Relaxed structures: amorphous Co79B11Si10

A learned potential made each cell by melting and quenching, and DFT then relaxed it at 0 K.

A cell of the glass, with its volume free (11 B, 79 Co and 10 Si atoms), relaxed in r2SCAN:
100
Lattice="10.0964 0 0 0 10.0964 0 0 0 10.0964" pbc="T T T"
Co 7.148 2.504 0.329
B 1.43 4.002 0.334
Co 3.406 3.822 0.357
Co 5.692 4.517 0.398
Co 8.719 0.322 0.534
Si 7 6.464 0.648
Co 0.982 1.96 0.669
Co 5.756 8.459 0.662
Si 4.952 2.238 1.048
Co 1.992 5.932 0.985
B 9.567 8.654 1.015
B 2.259 10.022 1.171
Co 9.348 6.507 1.255
Co 4.289 10.084 1.252
Co 9.924 4.25 1.501
B 3.909 5.362 1.585
Co 6.588 0.507 1.66
Co 1.422 8.093 1.693
Si 3.807 7.702 1.795
Co 8.89 2.177 1.956
Co 7.484 4.47 2.045
Co 7.587 8.245 2.031
Co 2.771 1.715 2.139
Co 5.582 6.253 2.32
Co 0.486 0.163 2.353
Co 2.15 4.066 2.382
Co 4.658 3.865 2.785
Co 3.057 9.512 3.102
Co 8.29 0.064 3.182
Co 4.784 1.273 3.172
Co 6.941 2.425 3.166
Si 0.809 2.496 3.192
Si 9.521 7.997 3.156
Co 3.141 6.124 3.338
Co 5.447 8.902 3.263
Co 0.552 5.918 3.365
Co 8.069 6.203 3.616
Co 9.046 3.909 3.861
Co 1.471 8.222 4.033
Co 6.52 4.552 4.295
Co 1.607 0.704 4.383
Co 3.066 2.623 4.365
Co 5.699 6.8 4.49
Co 6.45 0.532 4.59
Co 9.305 1.63 4.583
Si 1.823 4.478 4.648
Co 7.497 8.38 4.68
Co 3.764 8.018 4.923
Si 5.224 2.692 4.98
Co 9.755 9.453 4.984
Co 3.98 0.394 5.219
Co 4.111 4.863 5.327
Co 2.042 6.612 5.47
B 8.128 4.364 5.556
Co 9.62 7.29 5.597
Co 7.471 2.514 5.672
Co 10.018 5.037 5.947
Co 1.165 2.703 6.007
Co 7.513 6.129 6.019
B 0.547 0.722 6.136
Co 5.558 8.893 6.112
B 2.396 1.111 6.201
Co 1.881 9.138 6.243
Co 7.891 0.19 6.325
Si 5.286 6.483 6.694
Co 3.648 2.67 6.786
Co 6.063 4.048 6.783
Co 5.592 1.118 6.916
Co 2.166 4.777 6.991
Co 9.347 1.828 7.186
Co 7.536 8.128 7.188
Co 1.051 7.033 7.423
B 0.289 3.668 7.526
Co 3.436 7.553 7.481
Co 8.405 4.172 7.554
Co 9.792 9.21 7.641
Co 3.666 10.008 7.703
Co 1.401 0.975 7.982
Co 8.986 6.534 7.98
Co 4.313 4.878 8.134
Co 7.235 2.11 8.155
B 1.753 8.874 8.256
Co 6.645 6.002 8.471
Co 5.528 8.369 8.468
Co 2.012 3.148 8.636
Si 7.534 9.968 8.65
Co 4.916 2.715 8.816
B 6.585 3.971 8.756
B 9.635 0.817 8.93
Si 2.461 5.995 8.925
Co 0.354 5.036 9.082
Co 5.459 0.489 9.361
Co 9.465 2.807 9.398
Co 0.543 7.462 9.614
Co 8.189 8.032 9.636
Co 3.111 1.227 9.691
Co 3.056 8.569 9.799
Co 8.2 4.744 9.897
Co 4.458 6.512 9.921
Co 0.858 9.739 9.929

A cell of the glass, with its volume free (11 B, 79 Co and 10 Si atoms), relaxed in r2SCAN:
100
Lattice="10.1234 0 0 0 10.1234 0 0 0 10.1234" pbc="T T T"
Co 8.668 6.486 0.05
Si 0.982 0.486 0.391
Co 9.604 2.174 0.448
Co 0.33 8.323 0.572
Si 1.14 3.614 0.742
B 8.847 4.253 0.661
Co 6.886 8.272 0.839
Co 8.702 10.029 0.917
Co 7.426 2.796 0.968
Co 2.876 5.732 0.988
Co 4.553 9.016 1.148
Si 3.614 1.125 1.218
Si 5.618 4.563 1.229
Co 0.268 5.657 1.216
Co 3.337 3.425 1.251
Co 6.343 0.502 1.627
B 3.261 7.591 1.797
Co 2.276 9.53 1.941
Co 7.682 5.295 1.99
Co 8.901 7.591 2.097
Co 5.271 2.424 2.235
Co 5.068 6.7 2.329
Co 1.311 1.882 2.354
Co 9.466 3.632 2.619
Co 1.288 7.326 2.613
Co 8.652 1.414 2.71
Co 1.706 4.572 2.915
Co 0.125 9.668 2.888
Co 7.759 9.373 3.004
Si 7.177 3.171 3.149
Co 4.156 4.632 3.086
B 3.062 6.273 3.064
Co 4.279 0.394 3.295
Si 5.601 8.707 3.276
B 6.071 5.185 3.449
Co 9.743 5.866 3.473
Co 3.349 2.492 3.598
Co 7.076 6.976 3.698
Co 3.343 8.195 3.713
B 1.601 3.059 4.183
Co 2.202 0.382 4.361
Co 6.404 1.009 4.356
Si 0.155 1.671 4.412
Co 9.039 7.972 4.443
Co 7.844 4.86 4.544
Co 5.436 3.332 4.601
Co 1.798 6.22 4.796
Co 8.805 0.132 4.928
Co 0.068 3.994 5.025
Co 4.749 6.234 4.957
Co 1.034 8.611 4.971
Co 8.16 2.554 5.132
Co 2.998 4.217 5.202
Co 6.979 8.898 5.276
Co 4.67 9.287 5.504
Co 4.212 1.49 5.722
Co 9.586 6.201 5.744
Si 3.113 7.743 5.927
Co 1.891 2.254 6.101
Si 6.143 4.671 6.138
Co 7.19 6.732 6.212
B 5.966 0.486 6.308
Co 0.388 0.286 6.547
B 5.338 7.594 6.463
Co 6.296 2.431 6.837
Co 2.618 9.91 6.798
Co 8.924 8.55 6.853
Co 7.877 0.672 6.994
Co 9.66 2.477 6.998
Co 8.277 4.402 7.022
Co 0.871 4.715 7.047
Co 1.081 7.381 6.998
Co 2.963 5.781 7.104
Co 4.101 3.451 7.231
Co 6.354 8.968 7.545
B 3.08 1.562 7.602
Co 5.197 5.959 7.688
Co 9.089 6.372 7.959
Co 3.987 8.179 8.043
Co 4.873 0.666 8.066
B 6.049 3.972 8.128
Co 1.05 9.057 8.547
Co 1.236 2.045 8.613
Co 9.421 0.539 8.703
Co 8.016 2.594 8.714
Co 6.909 7.138 8.704
Co 9.79 4.245 9.03
Co 2.205 4.371 8.975
B 3.296 6.28 9.059
Co 1.065 6.427 9.154
Si 8.605 8.6 9.188
Co 3.021 0.02 9.361
Co 6.946 0.416 9.433
Co 3.407 2.4 9.359
Co 4.49 4.595 9.442
B 5.386 9.01 9.44
Co 5.724 2.508 9.522
Co 7.163 4.808 9.541
Co 4.966 6.941 10.063
Co 2.618 7.95 10.084

A cell of the glass, with its volume free (11 B, 79 Co and 10 Si atoms), relaxed in r2SCAN:
100
Lattice="10.1026 0 0 0 10.1026 0 0 0 10.1026" pbc="T T T"
Co 1.517 9.179 0.129
Co 2.138 6.817 0.247
Co 3.826 8.695 0.25
Si 8.938 1.443 0.338
Co 3.126 1.084 0.353
Co 6.941 9.455 0.529
Co 8.117 5.57 0.591
Si 5.872 7.29 0.833
Co 6.634 1.658 0.934
Co 9.982 7.32 1.044
B 1.695 4.88 1.111
Co 0.508 3.08 1.156
Co 4.593 2.769 1.288
Co 6.037 4.696 1.388
Co 8.204 3.462 1.487
Co 3.681 5.197 1.492
Co 9.183 9.407 1.474
Co 0.945 0.812 1.672
B 2.825 9.852 1.905
Co 4.842 0.236 2.022
Co 9.914 5.201 1.993
Co 7.702 7.643 2.234
Co 3.718 7.856 2.35
Co 1.694 6.424 2.523
Co 1.246 8.739 2.49
Co 8.983 1.644 2.68
Co 2.827 1.826 2.683
Co 7.289 0.003 2.852
Co 1.996 4.027 2.913
Co 6.533 2.699 3.035
Co 5.631 6.338 2.96
Co 7.763 5.285 3.094
B 0.822 2.289 3.161
B 4.727 1.796 3.299
Si 5.65 8.616 3.374
Co 4.482 3.819 3.482
Co 9.626 7.061 3.546
Co 9.707 3.823 3.716
Si 3.451 5.788 3.757
Co 9.434 9.424 3.862
Co 3.513 9.755 4.074
Co 1.342 0.563 4.234
B 7.642 1.547 4.233
Si 2.197 7.843 4.276
Co 5.748 0.616 4.632
Co 1.012 5.474 4.748
Co 7.746 3.552 4.816
Co 7.551 8.023 4.798
Co 9.564 1.689 5.028
Co 3.592 2.054 5.002
Co 6.099 5.29 5.019
Co 4.596 7.307 4.982
B 7.798 0.024 5.054
Co 1.533 3.069 5.051
Co 8.575 5.79 5.439
Co 5.551 3.098 5.621
Co 3.562 4.652 5.715
Si 0.045 7.637 5.727
B 3.245 0.463 6.069
Co 1.881 9.134 6.087
Co 7.484 1.675 6.33
Co 2.347 6.793 6.267
Co 9.54 3.664 6.383
Co 9.326 9.771 6.366
B 1.701 4.53 6.487
Co 1.324 1.328 6.632
Co 4.34 8.872 6.631
Co 6.553 6.729 6.728
Co 6.667 9.407 6.707
Co 5.022 1.107 6.929
Co 7.319 4.246 7.115
Co 0.355 5.843 7.161
Si 4.362 6.533 7.239
Co 3.108 2.848 7.29
Co 8.509 7.769 7.333
B 6.16 2.656 7.622
Si 9.355 1.605 7.707
Co 4.972 4.398 7.759
Si 0.913 9.568 8.032
Co 1.003 3.427 8.097
Co 3.033 0.386 8.187
Co 2.551 5.297 8.23
Co 2.806 8.019 8.311
Si 8.621 5.648 8.357
B 7.347 9.21 8.541
Co 5.595 8.139 8.636
Co 7.187 1.198 8.708
Co 0.322 7.453 8.861
Co 4.628 2.34 9.015
Co 6.441 5.869 8.985
Co 9.135 9.726 9.132
Co 8.95 3.385 9.182
Co 5.161 0.184 9.412
Co 0.979 1.459 9.371
Co 6.638 3.562 9.501
Co 4.261 6.267 9.584
Co 0.441 5.168 9.684
Co 8.028 7.627 9.7
B 4.623 4.278 9.867
Co 2.618 3.5 9.976

A cell of the glass, with its volume free (11 B, 79 Co and 10 Si atoms), relaxed in r2SCAN:
100
Lattice="10.0973 0 0 0 10.0973 0 0 0 10.0973" pbc="T T T"
Co 4.591 0.742 0.313
B 4.226 4.338 0.274
Co 3.833 6.458 0.298
Co 6.5 9.32 0.269
Co 0.57 10.024 0.266
B 1.884 5.967 0.446
Co 1.96 8.093 0.486
Si 2.695 2.545 0.621
Co 0.645 4.182 0.789
Co 8.452 5.446 0.873
Co 9.446 7.967 0.921
Co 5.826 5.223 1.086
Co 6.74 1.4 1.241
Co 4.845 2.873 1.414
Co 4.536 8.689 1.494
Co 2.583 0.137 1.584
Co 7.077 7.402 1.589
Co 8.749 0.311 1.714
Co 0.803 1.78 1.654
Co 8.818 3.068 1.668
Co 2.909 4.692 1.815
Co 0.933 6.294 2.16
Si 6.732 3.445 2.502
B 9.58 4.941 2.514
Co 6.6 9.434 2.643
Co 4.804 0.758 2.739
Co 4.689 6.615 2.652
Co 2.66 7.835 2.729
Co 0.604 9.025 2.725
Co 3.127 2.369 2.911
Co 8.927 6.968 3.017
Co 1.056 3.726 3.225
Co 6.857 5.621 3.199
Co 4.692 4.324 3.354
B 3.002 9.915 3.472
Co 9.512 1.664 3.574
Co 7.153 1.447 3.707
Si 8.672 9.44 3.715
Co 8.635 3.865 3.946
B 1.071 7.276 4.041
Co 4.485 8.664 3.988
Co 1.579 1.207 4.074
Co 2.693 5.704 4.195
Co 6.872 7.819 4.241
B 5.774 10.091 4.521
B 4.757 2.632 4.628
Co 0.139 5.533 4.577
Co 1.91 9 4.916
Co 6.484 3.703 4.952
Co 5.133 6.338 4.961
Co 3.903 0.842 5.065
Co 2.825 3.253 5.073
Si 7.99 5.953 5.149
Co 9.548 7.933 5.149
B 4.543 4.428 5.307
Co 0.444 3.021 5.494
Co 9.899 0.359 5.604
Co 8.313 2.168 5.618
Co 7.506 9.729 5.615
B 1.593 4.763 5.691
Si 3.405 7.493 5.742
Co 6.111 1.378 6.109
Co 1.335 6.857 6.297
Co 5.133 9.027 6.252
Co 1.976 1.097 6.482
Co 8.668 4.281 6.545
B 0.676 8.873 6.585
Co 4.697 3.063 6.744
Co 3.329 5.235 6.709
Co 6.15 5.211 6.717
Co 6.991 7.403 6.711
Co 9.219 6.44 7.244
Co 8.84 8.882 7.264
B 9.873 2.713 7.405
Co 2.58 8.961 7.386
Si 2.587 3.062 7.466
Co 0.819 4.605 7.541
Co 8.383 1.254 7.642
Co 6.88 3.151 7.628
Co 4.707 7.145 7.645
Co 4.378 0.698 7.681
Co 0.425 0.369 8.02
Si 6.602 9.315 7.976
Co 2.382 6.738 8.469
Co 0.511 8.183 8.616
Co 5.04 4.969 8.692
Si 7.439 5.339 8.658
Co 6.406 1.274 8.933
Co 9.058 3.777 9.046
Co 2.546 0.529 9.143
Co 1.046 2.457 9.068
Co 4.35 2.686 9.076
Co 8.068 7.452 9.191
Co 2.54 4.538 9.288
Co 4.117 8.767 9.261
Co 8.576 9.694 9.418
Co 0.143 6.062 9.5
Si 5.878 7.101 9.691
Si 8.976 1.737 9.934
Co 6.839 3.438 10.049
